Computed properties of RaAuTeF (P4/nmm)

RaAuTeF was derived from RaAgSF (P4/nmm; itself a constructed crystal) by replacing Ag by Au, then replacing S by Te.

We optimised the atoms and lattice with plane-wave r2SCAN in our DFT code, keeping the symmetry. For comparison we relaxed it with the hybrid HSE06 (our DFT code), PBEsol (VASP) and the machine-learned potential PET-MAD-S 1.6.

Computing times, on virtual CPUs of a shared AMD EPYC server
Method | k-points | One run
r2SCAN (our DFT code) | 6×6×3 | 61 s on 1 CPU
r2SCAN (VASP) | 6×6×3 | not given
PBEsol (VASP) | 6×6×3 | not given
mBJ (VASP) | 6×6×3 | not given
HSE06 (our DFT code) | 4×4×2 | 1.8 min on 2 CPUs
HSE12s (our DFT code) | 4×4×2 | 99 s on 2 CPUs
PET-MAD-S 1.6 | n/a | under 1 s on 1 CPU
One run is the wall time to compute the 8-atom cell from scratch, at fixed geometry with those k-points, plus any analysis of its bands, orbitals and charges, which differs between methods. Semilocal runs correct the energies, forces and stresses of HSE06 (our DFT code) and HSE12s (our DFT code) for a coarse k-mesh, and a single run's time leaves them out.

Spin-orbit coupling is left out of the properties listed below, though the crystal holds Ra and Te. The HSE06 k-mesh is coarse, which can put its gap about 0.1 eV off.

Property | r2SCAN | HSE06 | PBEsol | PET-MAD-S 1.6
Band gap (eV) | 0.57 | 1.27 | 0.29 | n/a
Formation energy (eV/atom) | −2.012 | −1.955 | −1.829 | n/a
Volume per atom (Å³) | 25.82 | 25.91 | 24.64 | 26.27
Harmonic-mean electron mass (m_e) | 0.313 | 0.319 | n/a | n/a
Harmonic-mean hole mass (m_e) | 0.41 | 0.39 | n/a | n/a
Highest TO phonon at Γ (cm⁻¹) | 224 | n/a | 220 | 205

In r2SCAN the gap is direct; the valence edge is mainly Te p and Au d; the conduction edge is mainly Au s.

At 0 K, r2SCAN finds it unstable, with imaginary vibration at the zone centre (down to 43i cm⁻¹).

The crystal is tetragonal (P4/nmm). Its primitive cell in extended XYZ format, in Å:
8
Lattice="4.692 0 0 0 4.692 0 0 0 9.3831" pbc="T T T"
F 0 0 4.692
F 2.346 2.346 4.692
Te 2.346 0 7.725
Te 0 2.346 1.658
Au 0 0 0
Au 2.346 2.346 0
Ra 2.346 0 3.237
Ra 0 2.346 6.146

Ra has 4 F at 2.76 Å.